Relaxed point defects in SrB2O4 (Pbcn)

Each is one defect in a periodic cell, named by the atoms that it adds and removes. Nearby atoms may have rearranged, and its site needn't be the most stable one. Unless it was free, the lattice is the bulk crystal's, which may come from another functional.

N in place of one O atom (B32NO63Sr16, charge -1), relaxed in r2SCAN:
112
Lattice="0 8.6849 -6.583 0 -8.6849 -6.583 -12.034 0 0" pbc="T T T"
B -9.711 -0.717 -12.332
N -9.546 0.669 -12.193
Sr -6.094 -0.984 -11.546
Sr -11.934 1.124 -11.545
O -3.48 -1.518 -10.873
O -3.473 2.819 -10.855
O -2.541 0.648 -10.838
B -3.692 -2.9 -10.725
B -2.336 -0.737 -10.708
B -3.678 1.432 -10.703
O -4.931 -3.315 -10.503
O -1.103 -1.162 -10.474
O -4.922 1.027 -10.48
O -1.089 3.201 -10.492
O -10.946 -3.204 -9.231
O -7.108 -1.035 -9.237
O -10.956 1.137 -9.189
O -7.108 3.305 -9.243
B -9.699 5.07 -9.052
B -9.698 -3.615 -9.05
B -8.357 -1.442 -9.046
B -9.702 0.728 -9.043
B -8.355 2.895 -9.046
O -9.491 -5.004 -8.939
O -8.558 -2.832 -8.915
O -9.492 -0.66 -8.899
O -8.562 1.512 -8.895
O -9.493 3.684 -8.912
Sr -12.005 -5.488 -8.202
Sr -6.023 -3.307 -8.234
Sr -12.02 -1.133 -8.229
Sr -6.031 1.027 -8.231
Sr -12.024 3.202 -8.225
Sr -6.03 5.374 -8.226
O -2.534 -4.994 -7.555
O -3.474 -2.824 -7.561
O -2.552 3.684 -7.565
O -3.475 -7.164 -7.542
O -2.54 -0.654 -7.54
O -3.482 1.513 -7.548
O -3.48 5.859 -7.547
B -3.678 -5.776 -7.417
B -2.333 -3.607 -7.417
B -3.68 -1.438 -7.413
B -2.341 0.733 -7.402
B -3.689 2.9 -7.418
B -2.342 5.071 -7.418
B -3.686 7.247 -7.405
O -1.091 -7.541 -7.21
O -4.919 -5.356 -7.219
O -1.094 -3.19 -7.201
O -4.922 -1.026 -7.203
O -1.103 1.149 -7.18
O -4.932 3.31 -7.207
O -1.099 5.475 -7.21
O -4.931 7.657 -7.206
O -7.081 -7.584 -5.974
O -10.943 -5.4 -5.953
O -7.093 -3.277 -5.961
O -10.938 -1.138 -5.951
O -7.106 1.018 -5.957
O -10.938 3.172 -5.954
O -7.114 5.318 -5.981
O -10.939 7.418 -5.978
B -8.393 -7.252 -5.749
B -9.676 -5.043 -5.741
B -8.34 -2.876 -5.741
B -9.695 -0.723 -5.745
B -8.348 1.431 -5.742
B -9.698 3.592 -5.731
B -8.353 5.759 -5.745
O -8.537 -5.8 -5.623
O -9.476 -3.644 -5.581
O -8.544 -1.487 -5.611
O -9.496 0.661 -5.606
O -8.553 2.812 -5.596
O -9.491 4.964 -5.572
O -8.551 7.121 -5.611
Sr -6.06 -5.395 -4.962
Sr -12.018 -3.203 -4.935
Sr -6.013 -1.03 -4.932
Sr -12.029 1.138 -4.92
Sr -6.022 3.311 -4.938
Sr -12.013 5.485 -4.936
O -2.543 -3.695 -4.279
O -3.471 -1.524 -4.259
O -3.476 2.822 -4.264
O -2.55 4.996 -4.278
O -2.543 0.651 -4.248
B -2.332 -5.085 -4.131
B -3.681 -2.914 -4.126
B -2.334 -0.738 -4.111
B -3.683 1.436 -4.115
B -2.339 3.612 -4.122
O -4.924 -3.319 -3.911
O -1.091 -1.144 -3.898
O -4.925 1.026 -3.905
O -1.099 3.2 -3.898
O -10.946 -3.206 -2.662
O -7.102 -1.037 -2.669
O -10.943 1.148 -2.671
O -7.104 3.324 -2.672
B -8.353 -1.443 -2.487
B -9.695 0.731 -2.494
B -8.35 2.901 -2.493
O -8.558 -2.83 -2.351
O -9.493 -0.659 -2.398
O -8.548 1.512 -2.412
Sr -11.995 -1.132 -1.604
Sr -6.047 1.041 -1.623
O -2.545 -0.655 -0.95
B -2.335 0.733 -0.822

N in place of one O atom (B32NO63Sr16, charge +1), loosely relaxed in r2SCAN:
112
Lattice="0 8.6849 -6.583 0 -8.6849 -6.583 -12.034 0 0" pbc="T T T"
B -9.557 -0.79 -12.396
Sr -0.126 1.145 -11.468
Sr -5.975 -1.144 -11.445
O -2.598 0.657 -10.81
O -3.499 2.843 -10.792
O -3.497 -1.525 -10.741
B -2.365 -0.728 -10.666
B -3.733 1.454 -10.728
B -3.675 -2.92 -10.64
O -5.001 1.059 -10.63
O -4.919 -3.348 -10.467
O -1.106 -1.119 -10.511
O -1.108 3.209 -10.489
O -10.917 1.137 -9.317
O -10.932 -3.22 -9.223
O -7.102 -1.043 -9.222
O -7.1 3.324 -9.232
B -9.684 0.725 -9.054
B -9.686 -3.627 -9.013
B -8.348 -1.448 -9.005
B -8.345 2.905 -9.042
B -9.699 5.07 -9.036
O -9.47 -5.017 -8.894
O -8.555 -2.835 -8.855
O -9.482 -0.656 -8.865
O -8.543 1.513 -8.94
O -9.489 3.682 -8.912
Sr -12.031 -5.493 -8.229
Sr -6.019 -3.326 -8.209
Sr -12.028 -1.156 -8.22
Sr -6.01 1.033 -8.237
Sr -12.029 3.204 -8.227
Sr -6.027 5.382 -8.191
O -3.489 -7.172 -7.595
O -2.54 -0.656 -7.6
O -3.455 1.528 -7.631
O -2.567 -5.005 -7.521
O -3.479 -2.829 -7.531
B -2.326 0.732 -7.465
O -2.525 3.706 -7.545
O -3.484 5.866 -7.5
B -3.702 -5.795 -7.394
B -2.345 -3.621 -7.389
B -3.678 -1.437 -7.427
B -3.663 2.911 -7.441
B -2.331 5.093 -7.38
B -3.691 7.252 -7.39
O -1.112 -7.543 -7.194
O -1.097 -3.22 -7.18
O -4.918 -1.02 -7.215
O -1.082 1.133 -7.237
O -4.909 3.309 -7.218
O -1.092 5.518 -7.16
O -4.934 7.671 -7.159
O -4.95 -5.409 -7.14
N -9.089 -8.181 -6.328
O -7.366 -7.87 -6.069
O -10.952 -1.147 -5.951
O -7.111 1.023 -5.978
O -10.953 3.185 -5.969
B -8.434 -7.052 -5.85
O -10.891 -5.563 -5.912
O -7.132 -3.323 -5.936
O -7.105 5.325 -5.907
O -10.864 7.718 -5.897
B -8.366 -2.877 -5.752
B -9.71 -0.724 -5.762
B -8.355 1.433 -5.766
B -9.71 3.583 -5.75
B -9.718 -5.016 -5.7
O -9.529 -3.652 -5.624
O -8.561 -1.501 -5.632
O -9.502 0.659 -5.643
O -8.562 2.816 -5.617
O -9.507 4.969 -5.591
B -8.341 5.71 -5.643
O -8.527 -5.785 -5.486
O -8.543 7.083 -5.375
Sr -6.011 -1.018 -4.957
Sr -0.034 -3.163 -4.898
Sr -0.004 1.14 -4.942
Sr -5.993 3.275 -4.942
Sr -12.029 5.481 -4.897
Sr -5.943 -5.233 -4.84
O -2.517 0.672 -4.258
O -3.457 2.837 -4.25
O -2.552 -3.671 -4.203
O -3.465 -1.489 -4.243
O -2.524 5.007 -4.195
B -2.353 -5.058 -4.08
B -3.675 -2.865 -4.076
B -2.323 -0.712 -4.104
B -3.657 1.451 -4.134
B -2.318 3.617 -4.095
O -4.904 1.031 -3.951
O -4.924 -3.261 -3.86
O -1.084 -1.131 -3.885
O -1.072 3.207 -3.901
O -7.093 -1.043 -2.676
O -10.942 1.152 -2.66
O -7.084 3.314 -2.665
O -10.948 -3.205 -2.638
B -9.688 0.723 -2.572
B -8.35 -1.448 -2.536
O -9.497 -0.671 -2.521
O -8.533 1.498 -2.516
B -8.335 2.889 -2.524
O -8.557 -2.829 -2.335
Sr -12.019 -1.112 -1.652
Sr -5.985 1.009 -1.749
O -2.557 -0.652 -0.992
B -2.351 0.731 -0.852

N in place of one O atom (B32NO63Sr16, charge +3), loosely relaxed in r2SCAN:
112
Lattice="0 8.6849 -6.583 0 -8.6849 -6.583 -12.034 0 0" pbc="T T T"
O -11.041 -0.823 -12.505
B -9.78 -0.619 -12.404
Sr -5.942 -1.099 -11.464
Sr -0.319 1.049 -11.403
O -3.441 2.844 -10.714
B -3.712 -2.932 -10.615
O -3.55 -1.533 -10.647
O -2.609 0.635 -10.575
B -3.715 1.468 -10.565
O -1.045 3.278 -10.596
O -4.953 -3.376 -10.461
B -2.415 -0.761 -10.532
O -4.981 1.094 -10.47
O -1.158 -1.181 -10.448
O -10.941 1.15 -9.346
O -7.142 3.344 -9.305
O -10.957 -3.237 -9.249
O -7.151 -1.047 -9.246
B -9.703 0.739 -9.073
B -8.376 2.921 -9.063
B -9.719 -3.621 -8.962
B -8.39 -1.447 -8.993
O -8.571 1.53 -8.955
B -9.711 5.09 -9.007
O -9.52 -0.639 -8.874
O -9.512 3.702 -8.885
O -8.6 -2.822 -8.788
O -9.503 -5.003 -8.748
Sr -0.058 -5.509 -8.302
Sr -6.048 -3.341 -8.203
Sr -0.036 -1.182 -8.211
Sr -6.047 1.022 -8.213
Sr -0.003 3.219 -8.242
Sr -6.043 5.399 -8.214
O -3.49 -7.169 -7.673
O -2.552 -5.007 -7.607
O -3.496 1.52 -7.554
O -2.541 3.683 -7.571
O -3.464 5.855 -7.601
B -3.688 -5.789 -7.477
O -3.471 -2.837 -7.508
O -2.559 -0.657 -7.536
B -3.662 7.234 -7.454
B -2.339 -3.632 -7.393
B -3.691 -1.453 -7.393
B -2.358 0.731 -7.43
B -3.688 2.907 -7.43
B -2.337 5.066 -7.433
O -1.104 1.15 -7.265
O -1.133 -7.509 -7.193
O -4.926 -5.383 -7.217
O -4.945 -1.049 -7.208
O -4.933 3.333 -7.23
O -1.096 5.487 -7.202
O -4.905 7.641 -7.226
O -1.085 -3.257 -7.147
O -6.903 -7.926 -6.108
B -7.955 -7.211 -6.034
O -7.992 -5.828 -6.04
O -11.06 -1.12 -5.959
O -7.187 1.023 -5.979
O -10.982 3.264 -5.967
O -9.343 -7.675 -5.882
B -9.267 -5.358 -5.866
O -7.194 -3.335 -5.902
O -7.169 5.518 -5.925
N -10.219 -6.507 -5.834
B -8.427 1.436 -5.756
B -9.733 3.669 -5.778
B -8.423 5.895 -5.769
O -9.551 -4.022 -5.723
B -8.467 -3.025 -5.746
B -9.804 -0.768 -5.721
O -9.537 5.078 -5.662
O -8.675 7.325 -5.657
O -9.534 0.609 -5.581
O -8.625 2.838 -5.641
O -8.771 -1.68 -5.532
Sr -6.084 -1.051 -4.968
Sr -0.027 1.179 -4.963
Sr -6.075 3.339 -4.977
Sr -5.821 -5.287 -4.868
Sr -0.086 -3.078 -4.852
Sr -0.052 5.49 -4.92
O -2.557 0.693 -4.353
O -3.499 2.854 -4.337
O -2.554 -3.641 -4.19
O -3.493 -1.467 -4.244
B -3.699 1.47 -4.238
O -2.559 5.01 -4.209
B -2.319 -5.022 -4.091
B -3.689 -2.842 -4.073
B -2.362 -0.677 -4.139
O -4.945 1.044 -4.064
B -2.365 3.621 -4.133
O -4.936 -3.251 -3.875
O -1.119 -1.077 -3.886
O -1.119 3.205 -3.917
O -10.948 -3.172 -2.661
O -7.15 -1.014 -2.697
O -10.933 1.164 -2.674
O -7.155 3.318 -2.712
B -8.38 -1.431 -2.423
B -9.701 0.738 -2.415
B -8.374 2.9 -2.404
O -8.577 -2.812 -2.251
O -9.512 -0.643 -2.234
O -8.564 1.518 -2.22
Sr -5.933 1 -1.783
Sr -0.04 -1.11 -1.663
O -2.537 -0.647 -1.008
B -2.358 0.742 -0.883

N in place of one O atom (B32NO63Sr16, atomic moments summing to 0.7 μB), loosely relaxed in r2SCAN:
112
Lattice="0 8.6849 -6.583 0 -8.6849 -6.583 -12.034 0 0" pbc="T T T"
B -9.694 -0.734 -12.3
N -9.329 0.627 -11.983
Sr -6.027 -1.03 -11.507
Sr -0.02 1.13 -11.476
O -3.478 -1.517 -10.837
O -2.538 0.653 -10.816
O -3.47 2.826 -10.828
B -3.686 -2.905 -10.707
B -2.338 -0.737 -10.691
B -3.678 1.439 -10.684
O -4.93 -3.315 -10.501
O -1.093 -1.148 -10.49
O -4.919 1.028 -10.478
O -1.087 3.205 -10.497
O -10.944 -3.201 -9.253
O -7.119 3.308 -9.274
O -7.112 -1.029 -9.248
O -10.953 1.139 -9.212
B -9.699 -3.612 -9.052
B -8.357 -1.438 -9.042
B -9.704 0.731 -9.026
B -8.359 2.898 -9.038
B -9.699 5.075 -9.049
O -9.494 -5 -8.918
O -8.561 -2.827 -8.914
O -9.495 -0.657 -8.892
O -8.569 1.519 -8.863
O -9.497 3.688 -8.909
Sr 0 -5.492 -8.237
Sr -6.025 -3.31 -8.241
Sr -12.027 -1.139 -8.219
Sr -6.029 1.027 -8.233
Sr -12.032 3.204 -8.218
Sr -6.025 5.37 -8.231
O -3.474 -7.167 -7.558
O -2.536 -4.998 -7.56
O -3.471 -2.827 -7.555
O -2.544 -0.655 -7.556
O -3.479 1.516 -7.557
O -2.544 3.688 -7.559
O -3.476 5.859 -7.55
B -3.676 -5.779 -7.423
B -2.332 -3.611 -7.415
B -3.682 -1.44 -7.417
B -2.34 0.732 -7.414
B -3.684 2.903 -7.421
B -2.336 5.075 -7.415
B -3.682 7.246 -7.409
O -1.095 -7.54 -7.185
O -4.918 -5.364 -7.213
O -1.089 -3.205 -7.197
O -4.926 -1.033 -7.206
O -1.099 1.144 -7.198
O -4.928 3.312 -7.213
O -1.093 5.485 -7.204
O -4.926 7.655 -7.201
O -10.905 -5.548 -5.971
O -7.109 -3.294 -5.954
O -7.113 1.024 -5.952
O -10.949 3.185 -5.955
O -7.116 5.339 -5.972
O -10.951 7.595 -5.975
O -7.025 -7.61 -5.943
O -8.493 -5.791 -5.859
B -9.674 -5.065 -5.853
O -10.952 -1.138 -5.947
B -8.278 -7.172 -5.795
B -8.359 -2.889 -5.772
B -8.357 5.754 -5.76
O -9.508 -3.677 -5.694
B -9.709 -0.727 -5.736
B -8.356 1.434 -5.738
B -9.706 3.594 -5.744
O -8.57 -1.51 -5.6
O -9.498 0.656 -5.592
O -8.562 2.819 -5.6
O -9.504 4.98 -5.615
O -8.559 7.134 -5.626
Sr -5.993 -5.354 -4.933
Sr -12.027 -3.206 -4.931
Sr -6.022 -1.031 -4.929
Sr -0.001 1.138 -4.935
Sr -6.019 3.307 -4.932
Sr -12.03 5.489 -4.94
O -2.539 -3.685 -4.257
O -3.472 -1.511 -4.264
O -2.535 0.657 -4.252
O -3.472 2.827 -4.262
O -2.545 4.999 -4.267
B -2.333 -5.07 -4.115
B -3.676 -2.896 -4.12
B -2.331 -0.73 -4.122
B -3.677 1.44 -4.121
B -2.335 3.614 -4.126
O -4.919 -3.307 -3.909
O -1.09 -1.145 -3.913
O -4.921 1.029 -3.918
O -1.091 3.205 -3.915
O -10.943 -3.197 -2.67
O -7.105 -1.029 -2.664
O -10.945 1.142 -2.662
O -7.108 3.312 -2.67
B -8.351 -1.44 -2.473
B -9.698 0.729 -2.47
B -8.352 2.901 -2.465
O -9.494 -0.658 -2.354
O -8.557 -2.828 -2.339
O -8.559 1.514 -2.33
Sr -6.01 1.034 -1.662
Sr -12.028 -1.136 -1.645
O -2.542 -0.654 -0.96
B -2.336 0.734 -0.824

N in place of one O atom (B32NO63Sr16, charge +2, atomic moments summing to 0.7 μB), loosely relaxed in r2SCAN:
112
Lattice="0 8.6849 -6.583 0 -8.6849 -6.583 -12.034 0 0" pbc="T T T"
Sr -5.967 -1.044 -11.462
Sr -0.195 1.06 -11.422
O -3.418 2.84 -10.787
O -3.52 -1.529 -10.718
O -2.565 0.636 -10.703
B -3.683 1.46 -10.653
B -3.723 -2.922 -10.633
B -2.376 -0.761 -10.613
O -1.018 3.245 -10.623
O -4.965 -3.34 -10.47
O -1.121 -1.181 -10.492
O -4.951 1.091 -10.537
O -10.947 -3.228 -9.298
O -10.929 1.152 -9.344
O -7.135 3.346 -9.301
O -7.125 -1.04 -9.248
B -9.697 0.745 -9.06
B -9.715 -3.608 -8.983
B -8.366 -1.433 -9.003
B -8.364 2.923 -9.038
B -9.7 5.096 -8.977
O -9.504 -0.64 -8.886
O -8.564 1.534 -8.901
O -9.506 3.705 -8.869
O -8.589 -2.814 -8.813
O -9.504 -4.988 -8.738
Sr -0.06 -5.521 -8.287
Sr -0.009 3.195 -8.263
Sr -6.019 -3.323 -8.205
Sr -0.012 -1.159 -8.227
Sr -6.02 1.02 -8.217
Sr -6.004 5.376 -8.21
O -3.476 -7.181 -7.587
O -2.545 -5.016 -7.568
O -2.535 -0.667 -7.552
O -3.471 1.51 -7.608
O -2.54 3.685 -7.61
O -3.452 -2.841 -7.506
B -2.333 0.726 -7.453
B -3.68 2.896 -7.455
O -3.475 5.855 -7.548
B -3.686 -5.797 -7.425
B -2.322 -3.635 -7.391
B -3.675 -1.45 -7.397
B -2.336 5.068 -7.438
B -3.681 7.237 -7.402
O -1.085 1.141 -7.262
O -1.099 -7.55 -7.179
O -4.927 -5.396 -7.184
O -1.059 -3.264 -7.173
O -4.923 -1.045 -7.205
O -4.922 3.3 -7.217
O -1.09 5.477 -7.215
O -4.919 7.652 -7.169
O -7.286 -7.924 -6.058
B -8.228 -7.057 -6.051
O -8.044 -5.666 -6.063
O -9.688 -7.266 -5.993
N -10.348 -6.055 -5.999
B -9.254 -5.041 -5.985
O -10.985 -1.131 -5.966
O -7.133 1.023 -5.964
O -10.988 3.217 -5.962
O -7.088 -3.218 -5.892
O -7.074 5.384 -5.898
O -11.081 7.609 -5.893
O -9.474 -3.725 -5.814
B -8.338 -2.825 -5.785
B -9.748 -0.699 -5.771
B -8.377 1.442 -5.793
B -9.732 3.59 -5.787
O -9.536 0.68 -5.68
O -8.584 2.832 -5.673
O -9.502 4.988 -5.655
B -8.32 5.687 -5.718
B -9.867 7.43 -5.729
O -8.622 -1.49 -5.585
O -8.636 7.127 -5.53
Sr -0.027 1.145 -4.973
Sr -5.841 -5.262 -4.853
Sr -0.042 -3.094 -4.886
Sr -6.022 -1.015 -4.926
Sr -6.013 3.265 -4.931
Sr -0.146 5.361 -4.892
O -3.47 -1.492 -4.268
O -2.553 0.682 -4.292
O -2.515 -3.658 -4.217
O -3.52 2.828 -4.22
O -2.576 4.989 -4.185
B -2.288 -5.043 -4.133
B -3.655 -2.868 -4.082
B -2.347 -0.695 -4.142
B -3.703 1.438 -4.124
B -2.387 3.599 -4.08
O -1.098 -1.097 -3.924
O -4.94 1.012 -3.918
O -1.133 3.184 -3.903
O -4.892 -3.277 -3.844
O -10.926 -3.164 -2.683
O -10.939 1.136 -2.68
O -7.148 3.33 -2.698
O -7.141 -1.028 -2.648
B -9.707 0.737 -2.388
B -8.368 2.915 -2.409
B -8.366 -1.425 -2.346
O -8.573 1.531 -2.24
O -8.579 -2.808 -2.141
O -9.501 -0.637 -2.142
Sr -0.061 -1.128 -1.71
Sr -5.987 1.005 -1.675
O -2.54 -0.662 -0.971
B -2.344 0.724 -0.837
